Relaxed point defects in BaCu2O4 (I41/a)

Each is one defect in a periodic cell, named by the atoms that it adds and removes. Nearby atoms may have rearranged, and its site needn't be the most stable one. Unless it was free, the lattice is the bulk crystal's, which may come from another functional.

One interstitial Cu atom (Ba10Cu21O40, charge +1), loosely relaxed in r2SCAN:
71
Lattice="0 0 -9.4569 9.4043 3.1348 -4.7285 3.1348 -9.4043 -4.7285" pbc="T T T"
O 11.645 -6.254 -17.257
Cu 10.974 -4.715 -16.539
O 8.487 -6.23 -15.788
O 10.333 -3.178 -15.785
Ba 6.281 -7.891 -15.406
O 10.934 -5.629 -14.954
O 7.882 -3.78 -14.952
Cu 9.401 -6.271 -14.2
Cu 9.413 -3.131 -14.201
Cu 9.341 -0.016 -14.134
O 7.862 -6.939 -13.481
O 10.951 -2.461 -13.484
O 4.641 -8.705 -13.438
O 7.822 -0.698 -13.383
Ba 6.31 -4.751 -13.046
O 10.296 -6.303 -12.589
O 4.004 -6.243 -12.624
O 8.521 -3.105 -12.589
O 10.28 -0.062 -12.566
Cu 4.681 -7.764 -11.873
Cu 7.887 -7.769 -11.868
Cu 10.923 -1.633 -11.868
Cu 7.874 -1.586 -11.784
Cu 5.027 -1.606 -11.709
O 7.188 -6.251 -11.103
O 5.501 -3.206 -11.003
O 7.236 -0.037 -11.016
Ba 3.139 -4.645 -10.671
Ba 9.401 -4.706 -10.639
Ba 9.455 1.565 -10.602
O 4.739 -6.86 -10.271
O 1.438 -2.461 -10.157
O 7.853 -2.484 -10.178
O 4.838 -0.672 -10.158
Cu 6.288 -6.238 -9.497
Cu 12.48 -6.218 -9.411
Cu 6.336 -3.187 -9.412
Cu 6.339 0.017 -9.409
O 7.804 -5.587 -8.692
O 4.77 -3.831 -8.705
O 11.003 -3.825 -8.694
O 7.859 0.691 -8.655
Ba 3.094 -7.78 -8.323
Ba 3.139 -1.566 -8.268
Ba 9.349 -1.617 -8.234
O 5.4 -6.293 -7.897
O 7.165 -3.158 -7.798
O 5.403 0.067 -7.84
Cu 4.72 -4.774 -7.14
Cu 7.838 -4.696 -7.08
Cu 7.815 1.584 -7.059
O 2.217 -6.288 -6.375
O 4.038 -3.269 -6.384
O 2.222 0.133 -6.387
O 8.443 0.035 -6.285
Ba 6.223 -1.573 -5.876
O 4.77 0.795 -5.552
O 4.665 -5.678 -5.54
O 1.5 -3.937 -5.545
O 7.83 2.483 -5.452
Cu 3.115 -6.304 -4.766
Cu 3.095 -3.459 -4.839
Cu 3.171 0.324 -4.844
O 4.61 -2.65 -3.852
O 1.661 -0.484 -3.849
Cu 3.138 -1.565 -3.542
Ba 6.323 1.613 -3.508
O 2.054 -3.042 -3.241
O 4.219 -0.088 -3.242
Cu 1.253 -1.522 -2.248
O 0.78 0.079 -1.544

One interstitial Cu atom (Ba10Cu21O40, charge +2, atomic moments summing to 0.9 μB), relaxed in r2SCAN:
71
Lattice="0 0 -9.4569 9.4043 3.1348 -4.7285 3.1348 -9.4043 -4.7285" pbc="T T T"
O 11.625 -6.251 -17.265
Cu 10.968 -4.71 -16.54
O 8.484 -6.235 -15.785
O 10.333 -3.175 -15.782
Ba 6.276 -7.876 -15.401
O 10.933 -5.626 -14.956
O 7.881 -3.783 -14.952
Cu 9.403 -6.27 -14.201
Cu 9.41 -3.135 -14.2
Cu 9.33 -0.019 -14.142
O 7.862 -6.928 -13.476
O 10.948 -2.471 -13.478
O 4.629 -8.711 -13.419
O 7.821 -0.7 -13.388
Ba 6.312 -4.746 -13.037
O 10.296 -6.303 -12.591
O 4.001 -6.243 -12.622
O 8.518 -3.105 -12.59
O 10.281 -0.068 -12.583
Cu 4.678 -7.753 -11.866
Cu 7.88 -7.769 -11.875
Cu 10.93 -1.631 -11.874
Cu 7.88 -1.587 -11.789
Cu 5.052 -1.596 -11.699
O 7.186 -6.255 -11.097
O 5.486 -3.184 -10.985
O 7.233 -0.038 -11.027
Ba 3.134 -4.657 -10.667
Ba 9.401 -4.702 -10.639
Ba 9.443 1.575 -10.612
O 4.741 -6.864 -10.26
O 7.852 -2.478 -10.18
O 1.427 -2.448 -10.154
O 4.852 -0.681 -10.153
Cu 6.288 -6.236 -9.491
Cu 12.473 -6.221 -9.407
Cu 6.342 -3.182 -9.404
Cu 6.354 0.021 -9.415
O 7.802 -5.591 -8.69
O 4.781 -3.83 -8.688
O 11.002 -3.822 -8.693
O 7.865 0.693 -8.661
Ba 3.094 -7.793 -8.312
Ba 3.141 -1.569 -8.262
Ba 9.368 -1.618 -8.243
O 5.399 -6.297 -7.894
O 5.403 0.074 -7.856
O 7.184 -3.16 -7.801
Cu 4.726 -4.787 -7.133
Cu 7.84 -4.702 -7.078
Cu 7.812 1.586 -7.066
O 2.215 -6.284 -6.371
O 4.031 -3.284 -6.384
O 2.237 0.147 -6.39
O 8.449 0.038 -6.298
Ba 6.235 -1.572 -5.886
O 1.525 -3.914 -5.563
O 4.747 0.777 -5.568
O 4.661 -5.676 -5.53
O 7.83 2.48 -5.458
Cu 3.162 0.347 -4.851
Cu 3.112 -6.305 -4.763
Cu 3.108 -3.483 -4.844
O 4.591 -2.638 -3.846
O 1.683 -0.496 -3.846
Cu 3.139 -1.565 -3.542
Ba 6.31 1.61 -3.518
O 2.068 -3.022 -3.243
O 4.208 -0.109 -3.244
Cu 1.228 -1.533 -2.241
O 0.792 0.055 -1.529

O in place of one Ba atom (Ba9Cu20O41, charge +2), loosely relaxed in r2SCAN:
70
Lattice="0 0 -9.4569 9.4043 3.1348 -4.7285 3.1348 -9.4043 -4.7285" pbc="T T T"
O 11.59 -6.2 -17.325
Cu 10.931 -4.67 -16.555
O 8.322 -6.252 -15.79
O 10.266 -3.156 -15.776
O 10.752 -5.588 -14.988
O 7.851 -3.821 -14.955
Cu 9.266 -6.314 -14.232
Cu 9.349 -3.109 -14.181
Cu 9.327 -0.007 -14.167
O 7.769 -7.038 -13.483
O 4.623 -8.792 -13.44
O 10.759 -2.248 -13.431
O 7.788 -0.641 -13.417
Ba 6.291 -4.736 -12.96
O 10.183 -6.405 -12.648
O 8.432 -3.066 -12.605
O 4.15 -6.362 -12.548
O 10.123 0.114 -12.515
Cu 10.87 -1.39 -11.855
Cu 4.766 -7.934 -11.82
Cu 4.715 -1.608 -11.834
Cu 7.809 -1.535 -11.818
O 7.329 -6.323 -11.052
O 5.329 -3.118 -11.011
O 7.198 -0.009 -11.02
Ba 9.553 -4.691 -10.757
Ba 3.213 -4.972 -10.468
Ba 9.345 1.8 -10.443
O 7.823 -2.482 -10.258
O 4.714 -0.633 -10.289
O 4.903 -7.038 -10.235
O 1.504 -2.704 -10.232
Cu 6.366 -6.251 -9.505
Cu 6.306 -3.112 -9.463
Cu 6.224 -0.013 -9.473
O 7.859 -5.539 -8.731
O 11.104 -3.743 -8.692
O 4.779 -3.68 -8.647
O 7.739 0.57 -8.646
Ba 3.067 -1.579 -8.342
Ba 9.432 -1.556 -8.255
O 5.422 -6.104 -7.937
O 7.238 -3.137 -7.885
O 5.278 -0.021 -7.906
O 2.814 -7.044 -7.18
Cu 7.82 -4.684 -7.114
Cu 4.744 -4.637 -7.1
Cu 4.68 1.518 -7.134
Cu 7.784 1.54 -7.104
O 2.372 -6.079 -6.373
O 3.981 -3.159 -6.343
O 2.269 -0.058 -6.322
O 8.456 0.026 -6.318
Ba 6.013 -7.899 -6.126
Ba 6.231 -1.583 -5.937
O 4.742 -5.545 -5.49
O 1.587 -3.757 -5.478
O 4.677 0.651 -5.521
O 7.835 2.452 -5.512
Cu 3.256 -6.249 -4.66
Cu 3.145 -3.16 -4.715
Cu 3.186 -0.06 -4.724
Cu 9.368 3.063 -4.73
O 4.689 -2.54 -3.957
O 1.745 -0.806 -3.887
Ba 6.272 1.598 -3.533
O 4.155 -0.079 -3.186
O 2.341 -3.249 -3.078
Cu 1.615 -1.757 -2.324
O 0.914 -0.279 -1.551

O in place of one Ba atom (Ba9Cu20O41, charge -2), loosely relaxed in r2SCAN:
70
Lattice="0 0 -9.4569 9.4043 3.1348 -4.7285 3.1348 -9.4043 -4.7285" pbc="T T T"
O 11.543 -6.212 -17.321
Cu 10.882 -4.662 -16.568
O 8.266 -6.246 -15.807
O 10.264 -3.114 -15.77
O 10.72 -5.552 -14.983
O 7.833 -3.789 -14.949
Cu 9.243 -6.334 -14.254
Cu 9.344 -3.087 -14.163
Cu 9.336 -0.014 -14.148
O 4.609 -8.859 -13.454
O 7.755 -7.12 -13.533
O 7.765 -0.595 -13.398
O 10.796 -2.355 -13.326
Ba 6.294 -4.772 -12.996
O 10.223 -6.436 -12.7
O 4.103 -6.37 -12.592
O 8.378 -3.055 -12.616
O 10.117 0.097 -12.492
Cu 4.764 -7.93 -11.87
Cu 4.708 -1.635 -11.824
Cu 7.787 -1.518 -11.81
Cu 10.874 -1.401 -11.754
O 7.472 -6.265 -11.145
O 5.363 -3.162 -11.036
O 7.113 0.001 -11.026
Ba 9.689 -4.632 -10.87
Ba 3.195 -5.025 -10.433
Ba 9.291 1.819 -10.43
O 5.035 -7.018 -10.321
O 1.533 -2.713 -10.197
O 7.827 -2.474 -10.246
O 4.656 -0.705 -10.247
Cu 6.481 -6.2 -9.613
Cu 6.299 -3.116 -9.46
Cu 6.176 -0.055 -9.452
O 7.927 -5.435 -8.767
O 4.762 -3.733 -8.666
O 11.031 -3.742 -8.706
O 7.719 0.523 -8.651
Ba 3.039 -1.629 -8.295
Ba 9.442 -1.56 -8.29
O 4.345 -7.017 -8.074
O 5.448 -6.163 -7.959
O 7.189 -3.087 -7.851
O 5.257 -0.083 -7.865
Cu 4.698 1.508 -7.152
Cu 4.705 -4.639 -7.076
Cu 7.837 -4.641 -7.119
Cu 7.77 1.502 -7.109
O 2.258 -6.004 -6.294
O 4.003 -3.131 -6.31
O 2.221 -0.07 -6.328
O 8.487 -0.01 -6.323
Ba 6.005 -7.982 -6.071
Ba 6.248 -1.554 -5.888
O 4.724 -5.581 -5.496
O 1.548 -3.588 -5.462
O 4.655 0.681 -5.503
O 7.777 2.426 -5.516
Cu 3.17 -6.203 -4.722
Cu 3.149 -3.15 -4.682
Cu 3.148 -0.068 -4.73
Cu 9.331 3.023 -4.736
O 4.721 -2.556 -3.95
O 1.718 -0.863 -3.905
Ba 6.21 1.635 -3.538
O 4.115 -0.094 -3.174
O 2.371 -3.281 -3.028
Cu 1.619 -1.769 -2.307
O 0.826 -0.287 -1.596

O in place of one Ba atom (Ba9Cu20O41, charge -1, atomic moments summing to 0.9 μB), loosely relaxed in r2SCAN:
70
Lattice="0 0 -9.4569 9.4043 3.1348 -4.7285 3.1348 -9.4043 -4.7285" pbc="T T T"
O 11.556 -6.216 -17.305
Cu 10.884 -4.665 -16.571
O 8.277 -6.245 -15.798
O 10.251 -3.125 -15.785
Ba 6.043 -7.975 -15.482
O 10.73 -5.547 -14.98
O 7.826 -3.8 -14.961
Cu 9.256 -6.328 -14.244
Cu 9.342 -3.1 -14.176
Cu 9.344 -0.016 -14.141
O 7.765 -7.088 -13.497
O 4.615 -8.852 -13.43
O 7.777 -0.608 -13.392
O 10.794 -2.368 -13.342
Ba 6.266 -4.759 -13.001
O 10.234 -6.434 -12.69
O 4.102 -6.388 -12.61
O 8.374 -3.068 -12.628
O 10.136 0.074 -12.489
Cu 4.751 -7.934 -11.857
Cu 4.701 -1.627 -11.817
Cu 7.787 -1.536 -11.809
Cu 10.891 -1.43 -11.766
O 7.429 -6.258 -11.136
O 5.344 -3.158 -11.033
O 7.13 -0.017 -11.011
Ba 9.684 -4.635 -10.866
Ba 3.142 -4.962 -10.482
O 4.987 -6.903 -10.362
Ba 9.301 1.797 -10.425
O 7.816 -2.503 -10.253
O 1.533 -2.696 -10.196
O 4.662 -0.696 -10.239
Cu 6.484 -6.223 -9.601
Cu 6.287 -3.122 -9.463
Cu 6.181 -0.05 -9.443
O 7.925 -5.485 -8.768
O 4.743 -3.748 -8.68
O 11.036 -3.747 -8.715
O 7.72 0.521 -8.637
Ba 3.052 -1.637 -8.276
Ba 9.426 -1.576 -8.294
O 4.331 -6.98 -8.178
O 5.446 -6.166 -7.969
O 7.177 -3.11 -7.859
O 5.251 -0.06 -7.86
Cu 7.825 -4.657 -7.124
Cu 4.694 -4.637 -7.087
Cu 4.695 1.514 -7.128
Cu 7.778 1.503 -7.099
O 2.298 -6.043 -6.33
O 4.02 -3.142 -6.31
O 2.224 -0.051 -6.303
O 8.491 -0.011 -6.314
Ba 6.248 -1.549 -5.903
O 4.712 -5.588 -5.523
O 1.562 -3.627 -5.468
O 4.653 0.704 -5.48
O 7.796 2.429 -5.508
Cu 3.171 -6.219 -4.735
Cu 3.147 -3.155 -4.688
Cu 3.159 -0.068 -4.712
Cu 9.336 3.034 -4.721
O 4.709 -2.537 -3.951
O 1.716 -0.837 -3.897
Ba 6.25 1.618 -3.52
O 4.119 -0.082 -3.161
O 2.349 -3.264 -3.045
Cu 1.613 -1.753 -2.308
O 0.856 -0.262 -1.569

O in place of one Cu atom (Ba10Cu19O41, charge +1, atomic moments summing to 1.7 μB), loosely relaxed in r2SCAN:
70
Lattice="0 0 -9.4569 9.4043 3.1348 -4.7285 3.1348 -9.4043 -4.7285" pbc="T T T"
O 11.417 -6.13 -17.116
Cu 10.882 -4.565 -16.481
O 8.448 -6.264 -15.796
O 10.301 -3.027 -15.74
Ba 6.288 -7.84 -15.389
O 7.887 -3.806 -14.953
O 10.872 -5.568 -14.945
Cu 9.346 -6.28 -14.2
Cu 9.384 -3.079 -14.166
Cu 9.434 0.008 -14.201
O 7.834 -6.951 -13.429
O 10.928 -2.487 -13.373
O 7.89 -0.613 -13.43
O 4.931 -8.679 -13.218
Ba 6.267 -4.715 -13.017
O 4.047 -6.305 -12.566
O 10.245 -6.324 -12.614
O 8.459 -3.074 -12.589
O 10.333 -0.026 -12.603
Cu 4.721 -1.582 -11.821
Cu 7.831 -1.526 -11.836
Cu 4.76 -7.772 -11.717
O 7.148 0.006 -11.089
O 7.153 -6.333 -11.043
O 5.38 -3.106 -11.047
Ba 9.429 1.575 -10.658
Ba 3.176 -4.717 -10.619
Ba 9.358 -4.644 -10.627
O 1.592 -2.585 -10.266
O 7.808 -2.421 -10.237
O 4.724 -0.677 -10.227
O 4.698 -6.926 -10.132
Cu 6.303 -3.12 -9.46
Cu 6.253 -0.003 -9.486
Cu 6.259 -6.271 -9.431
O 7.797 -5.621 -8.692
O 4.786 -3.788 -8.668
O 10.973 -3.757 -8.662
O 7.795 0.652 -8.75
Ba 3.157 -1.62 -8.281
Ba 9.427 -1.53 -8.286
Ba 3.073 -7.824 -8.241
O 7.249 -3.161 -7.886
O 5.371 0.022 -7.873
O 5.35 -6.243 -7.841
Cu 7.825 1.552 -7.173
Cu 1.567 -4.684 -7.076
Cu 4.716 -4.708 -7.08
Cu 7.845 -4.705 -7.102
Cu 4.687 1.545 -7.106
O 2.193 -6.221 -6.281
O 4.096 -3.164 -6.324
O 2.2 0.042 -6.268
O 8.493 0.07 -6.337
Ba 6.312 -1.581 -5.931
O 8.019 2.636 -5.664
O 4.647 -5.638 -5.493
O 1.634 -3.73 -5.515
O 4.669 0.619 -5.519
O 9.366 2.656 -5.173
Cu 3.121 -6.278 -4.702
Cu 3.187 -3.134 -4.742
Cu 3.149 -0.011 -4.705
O 4.712 -2.475 -3.968
O 1.608 -0.62 -3.888
Ba 6.275 1.562 -3.612
O 2.294 -3.139 -3.156
O 4.071 -0.042 -3.125
Cu 1.595 -1.657 -2.379
O 0.814 -0.16 -1.537

O in place of one Cu atom (Ba10Cu19O41, charge -1), loosely relaxed in r2SCAN:
70
Lattice="0 0 -9.4569 9.4043 3.1348 -4.7285 3.1348 -9.4043 -4.7285" pbc="T T T"
O 11.225 -6.169 -17.23
Cu 10.865 -4.614 -16.477
O 10.296 -3 -15.757
O 8.425 -6.261 -15.73
Ba 6.249 -7.858 -15.375
O 7.898 -3.79 -14.935
O 10.837 -5.437 -14.84
Cu 9.414 -3.072 -14.168
Cu 9.414 -0.016 -14.213
Cu 9.358 -6.264 -14.149
O 7.856 -6.992 -13.409
O 10.957 -2.448 -13.383
O 7.878 -0.669 -13.437
O 5.037 -8.591 -13.337
Ba 6.323 -4.747 -12.994
O 4.092 -6.274 -12.56
O 10.265 -6.323 -12.563
O 8.52 -3.115 -12.561
O 10.29 -0.012 -12.605
Cu 4.832 -7.774 -11.79
Cu 4.719 -1.607 -11.819
Cu 7.844 -1.575 -11.833
O 5.409 -3.127 -11.054
O 7.151 -0.043 -11.093
O 7.216 -6.34 -11.009
Ba 9.318 1.728 -10.763
Ba 3.176 -4.717 -10.618
Ba 9.452 -4.68 -10.543
O 1.57 -2.588 -10.269
O 4.733 -6.912 -10.16
O 7.828 -2.465 -10.233
O 4.73 -0.7 -10.222
Cu 6.309 -3.134 -9.456
Cu 6.259 -0.016 -9.489
Cu 6.273 -6.268 -9.421
O 7.802 0.673 -8.782
O 7.813 -5.623 -8.66
O 4.776 -3.759 -8.673
O 11.015 -3.692 -8.62
Ba 3.101 -7.781 -8.259
Ba 3.082 -1.524 -8.284
Ba 9.444 -1.507 -8.333
O 7.253 -3.168 -7.876
O 5.405 0 -7.86
O 5.36 -6.217 -7.831
Cu 7.835 1.523 -7.175
Cu 1.572 -4.653 -7.079
Cu 4.717 -4.677 -7.084
Cu 7.853 -4.71 -7.069
Cu 4.693 1.515 -7.086
O 8.495 0.017 -6.363
O 2.216 -6.185 -6.274
O 4.07 -3.135 -6.344
O 2.191 0.032 -6.278
Ba 6.295 -1.602 -5.932
O 7.978 2.504 -5.61
O 4.684 -5.586 -5.486
O 1.613 -3.657 -5.541
O 4.65 0.581 -5.5
O 9.36 2.719 -5.189
Cu 3.181 -3.128 -4.751
Cu 3.163 -6.257 -4.687
Cu 3.107 -0.047 -4.711
O 4.725 -2.51 -3.963
O 1.549 -0.659 -3.922
Ba 6.231 1.549 -3.559
O 2.315 -3.159 -3.152
O 4.006 -0.094 -3.106
Cu 1.562 -1.685 -2.401
O 0.734 -0.189 -1.621

Ba in place of one O atom (Ba11Cu20O39, charge +2, atomic moments summing to 1.9 μB), loosely relaxed in r2SCAN:
70
Lattice="0 0 -9.4569 9.4043 3.1348 -4.7285 3.1348 -9.4043 -4.7285" pbc="T T T"
O 11.282 -6.486 -16.918
Cu 10.879 -4.831 -16.443
O 10.403 -3.161 -15.842
O 8.465 -6.254 -15.699
Ba 6.375 -7.835 -15.323
O 7.942 -3.791 -14.973
O 10.828 -5.471 -14.759
Cu 9.462 -3.088 -14.244
Cu 9.528 -0.026 -14.172
Cu 9.375 -6.307 -14.104
O 10.951 -2.326 -13.489
O 7.974 -0.564 -13.366
O 7.852 -6.924 -13.319
Ba 6.233 -4.662 -13.079
O 4.089 -6.365 -12.676
O 8.507 -3.034 -12.671
O 10.376 -6.416 -12.552
Cu 4.689 -1.552 -11.784
Cu 7.866 -1.537 -11.824
Cu 4.928 -7.555 -11.568
O 7.032 -6.379 -11.046
O 5.373 -3.091 -11.03
O 7.154 -0.062 -11.006
Ba 9.083 -4.753 -10.803
Ba 3.094 -4.567 -10.774
Cu 11.786 -5.356 -10.36
O 7.817 -2.487 -10.254
Ba 9.306 1.446 -10.328
O 1.592 -2.269 -10.206
O 4.705 -0.655 -10.191
O 4.699 -6.553 -10.075
Cu 6.322 -3.181 -9.461
Cu 6.305 -6.217 -9.355
Cu 6.25 -0.068 -9.41
O 11.117 -4.244 -8.818
O 7.886 -5.644 -8.665
O 4.849 -3.983 -8.693
Ba 0.802 -0.365 -8.57
O 7.777 0.426 -8.557
Ba 3.171 -7.671 -8.415
Ba 9.464 -1.708 -8.325
Ba 3.58 -1.888 -8.149
O 7.225 -3.194 -7.863
O 1.034 -3.06 -7.823
O 5.345 0.001 -7.821
O 5.519 -6.305 -7.734
Cu 1.591 -4.687 -7.105
Cu 7.898 -4.722 -7.081
Cu 4.789 -4.805 -7.045
Cu 7.83 1.436 -7.03
Cu 4.686 1.517 -7.044
O 2.252 0.109 -6.387
O 2.121 -6.331 -6.328
O 8.645 -0.058 -6.308
O 4.25 -3.281 -6.186
Ba 6.421 -1.556 -5.838
O 4.661 -5.727 -5.497
O 1.685 -3.847 -5.487
O 4.685 0.563 -5.492
O 7.865 2.369 -5.468
Cu 3.106 -6.299 -4.751
Cu 3.136 -0.02 -4.751
Cu 3.162 -3.099 -4.71
O 1.556 -0.492 -3.99
O 4.662 -2.452 -3.902
Ba 6.206 1.501 -3.515
O 2.093 -2.924 -3.212
O 3.954 -0.054 -3.095
Cu 1.534 -1.365 -2.394
O 0.891 0.264 -1.616

Ba in place of one O atom (Ba11Cu20O39, charge +4, atomic moments summing to 1.9 μB), loosely relaxed in r2SCAN:
70
Lattice="0 0 -9.4569 9.4043 3.1348 -4.7285 3.1348 -9.4043 -4.7285" pbc="T T T"
O 11.205 -6.435 -17.343
Cu 10.871 -4.828 -16.557
O 10.531 -3.208 -15.823
O 8.401 -6.292 -15.723
Ba 6.33 -7.801 -15.281
O 8.006 -3.858 -15
O 10.877 -5.617 -14.945
Cu 9.492 -3.07 -14.28
Cu 9.402 -6.371 -14.186
Cu 9.561 0.071 -14.178
O 10.902 -2.22 -13.468
O 7.922 -6.894 -13.253
O 8.037 -0.451 -13.312
Ba 6.174 -4.6 -13.145
O 4.29 -6.968 -12.988
O 8.427 -3.004 -12.791
O 10.501 -6.567 -12.729
Cu 7.897 -1.536 -11.844
Cu 4.658 -1.524 -11.68
Cu 5.183 -7.354 -11.449
O 6.898 -6.505 -11.057
Ba 9.098 -4.773 -11.032
O 5.398 -3.075 -11.002
O 11.377 -2.969 -11.004
O 7.124 -0.1 -11.039
Ba 3.034 -4.388 -10.693
Ba 9.276 1.512 -10.413
O 7.872 -2.553 -10.315
O 1.597 -2.152 -10.196
O 4.694 -0.618 -10.077
O 4.623 -6.37 -10.024
Cu 11.351 -5.985 -9.751
Cu 6.377 -3.161 -9.454
Cu 6.321 -0.092 -9.418
Cu 6.276 -6.136 -9.321
O 11.133 -4.282 -8.924
O 7.907 -5.616 -8.747
O 7.944 0.26 -8.692
O 4.875 -3.888 -8.645
Ba 9.609 -1.777 -8.452
Ba 1.114 -0.249 -8.522
Ba 3.024 -7.606 -8.298
O 7.314 -3.173 -7.872
O 1.11 -2.899 -7.872
Ba 3.74 -1.788 -7.882
O 5.522 -6.245 -7.709
O 5.606 0.042 -7.738
Cu 7.872 1.245 -7.178
Cu 7.932 -4.738 -7.129
Cu 1.589 -4.507 -7.105
Cu 4.81 -4.741 -7.018
Cu 4.748 1.461 -7.012
O 8.799 -0.154 -6.375
O 2.16 0.251 -6.257
O 3.566 -9.174 -6.21
O 4.437 -3.268 -6.012
Ba 6.591 -1.56 -5.762
O 1.733 -3.567 -5.553
O 7.471 1.932 -5.586
O 4.623 -5.712 -5.518
O 4.608 0.377 -5.511
Cu 3.118 -6.435 -4.873
Cu 3.204 -2.989 -4.654
Cu 3.031 -0.004 -4.657
O 1.411 -0.36 -3.907
O 4.687 -2.388 -3.801
Ba 6.003 1.378 -3.451
O 2.068 -2.805 -3.207
O 3.784 -0.085 -2.976
Cu 1.389 -1.29 -2.351

Ba in place of one O atom (Ba11Cu20O39, charge +3, atomic moments summing to 0.9 μB), loosely relaxed in r2SCAN:
70
Lattice="0 0 -9.4569 9.4043 3.1348 -4.7285 3.1348 -9.4043 -4.7285" pbc="T T T"
O 11.285 -6.421 -17.288
Cu 10.886 -4.812 -16.541
O 10.496 -3.178 -15.833
O 8.402 -6.266 -15.721
Ba 6.335 -7.832 -15.28
O 7.992 -3.831 -14.999
O 10.883 -5.576 -14.909
Cu 9.489 -3.063 -14.276
Cu 9.401 -6.347 -14.181
Cu 9.56 0.075 -14.184
O 10.915 -2.243 -13.462
O 7.915 -6.901 -13.264
O 8.035 -0.444 -13.315
Ba 6.177 -4.611 -13.159
O 4.241 -6.947 -12.955
O 8.43 -3 -12.779
O 10.484 -6.537 -12.718
Cu 7.887 -1.528 -11.845
Cu 4.663 -1.536 -11.689
Cu 5.192 -7.372 -11.466
O 6.892 -6.506 -11.059
Ba 9.086 -4.769 -11.013
O 5.393 -3.095 -11.01
O 11.369 -2.98 -11.006
O 7.105 -0.095 -11.047
Ba 3.04 -4.436 -10.698
Ba 9.261 1.529 -10.421
O 7.856 -2.536 -10.307
O 1.621 -2.187 -10.197
O 4.685 -0.647 -10.078
O 4.619 -6.43 -10.011
Cu 11.351 -5.945 -9.782
Cu 6.362 -3.164 -9.455
Cu 6.311 -0.094 -9.423
Cu 6.269 -6.155 -9.318
O 11.057 -4.223 -8.89
O 7.89 -5.597 -8.743
O 7.93 0.287 -8.704
O 4.871 -3.915 -8.646
Ba 1.105 -0.243 -8.557
Ba 9.599 -1.746 -8.436
Ba 3.046 -7.652 -8.254
O 7.292 -3.153 -7.869
O 1.105 -2.91 -7.872
Ba 3.724 -1.817 -7.898
O 5.58 0.027 -7.75
O 5.529 -6.267 -7.701
Cu 7.83 1.268 -7.178
Cu 7.923 -4.715 -7.126
Cu 1.585 -4.518 -7.105
Cu 4.813 -4.764 -7.013
Cu 4.758 1.464 -7.015
O 8.777 -0.12 -6.374
O 2.199 0.232 -6.28
O 3.71 -9.209 -6.231
O 4.442 -3.287 -6.018
Ba 6.585 -1.523 -5.759
O 1.731 -3.566 -5.558
O 7.364 1.984 -5.617
O 4.61 -5.744 -5.515
O 4.638 0.406 -5.498
Cu 3.079 -6.424 -4.85
Cu 3.211 -3.016 -4.653
Cu 3.063 -0.012 -4.671
O 1.447 -0.406 -3.936
O 4.698 -2.395 -3.815
Ba 6.055 1.429 -3.456
O 2.109 -2.846 -3.192
O 3.83 -0.08 -2.996
Cu 1.439 -1.31 -2.359

Ba in place of one O atom (Ba11Cu20O39, charge +1, atomic moments summing to 0.9 μB), loosely relaxed in r2SCAN:
70
Lattice="0 0 -9.4569 9.4043 3.1348 -4.7285 3.1348 -9.4043 -4.7285" pbc="T T T"
O 11.286 -6.486 -16.932
Cu 10.876 -4.828 -16.457
O 10.37 -3.155 -15.872
O 8.479 -6.258 -15.707
Ba 6.384 -7.845 -15.309
O 7.92 -3.819 -14.968
O 10.844 -5.445 -14.757
Cu 9.438 -3.078 -14.264
Cu 9.508 0.003 -14.192
Cu 9.389 -6.298 -14.108
O 10.914 -2.291 -13.518
O 7.958 -0.556 -13.381
O 7.871 -6.933 -13.321
Ba 6.212 -4.697 -13.063
O 8.469 -3.029 -12.699
O 4.077 -6.408 -12.637
O 10.399 -6.42 -12.564
O 10.393 0.143 -12.569
Cu 4.692 -1.567 -11.776
Cu 7.853 -1.532 -11.839
Cu 4.894 -7.583 -11.524
O 7.079 -6.372 -11.036
O 5.367 -3.11 -11.021
O 7.136 -0.063 -11.016
Ba 9.112 -4.731 -10.837
Ba 3.096 -4.594 -10.775
Cu 11.771 -5.394 -10.305
O 7.813 -2.49 -10.271
Ba 9.287 1.483 -10.32
O 1.597 -2.271 -10.208
O 4.693 -0.679 -10.175
O 4.727 -6.551 -10.03
Cu 6.327 -3.187 -9.457
Cu 6.244 -0.082 -9.413
Cu 6.346 -6.214 -9.349
O 11.087 -4.264 -8.841
O 7.933 -5.618 -8.685
O 4.861 -3.987 -8.677
Ba 0.834 -0.355 -8.57
O 7.774 0.409 -8.577
Ba 3.159 -7.621 -8.364
Ba 9.489 -1.706 -8.375
Ba 3.57 -1.915 -8.123
O 7.246 -3.186 -7.868
O 5.345 -0.014 -7.817
O 5.582 -6.305 -7.714
Cu 7.911 -4.722 -7.088
Cu 1.552 -4.637 -7.129
Cu 4.827 -4.813 -7.024
Cu 7.819 1.415 -7.042
Cu 4.694 1.51 -7.039
O 2.26 0.079 -6.379
O 2.084 -6.234 -6.335
O 8.644 -0.082 -6.337
O 4.27 -3.294 -6.168
Ba 6.422 -1.574 -5.837
O 4.686 -5.751 -5.487
O 1.672 -3.748 -5.526
O 4.685 0.548 -5.49
O 7.838 2.317 -5.472
Cu 3.102 -6.307 -4.745
Cu 3.164 -3.092 -4.703
Cu 3.134 -0.031 -4.742
O 1.546 -0.474 -3.977
O 4.679 -2.469 -3.891
Ba 6.195 1.506 -3.526
O 2.1 -2.924 -3.2
O 3.962 -0.066 -3.085
Cu 1.534 -1.36 -2.387
O 0.896 0.258 -1.606
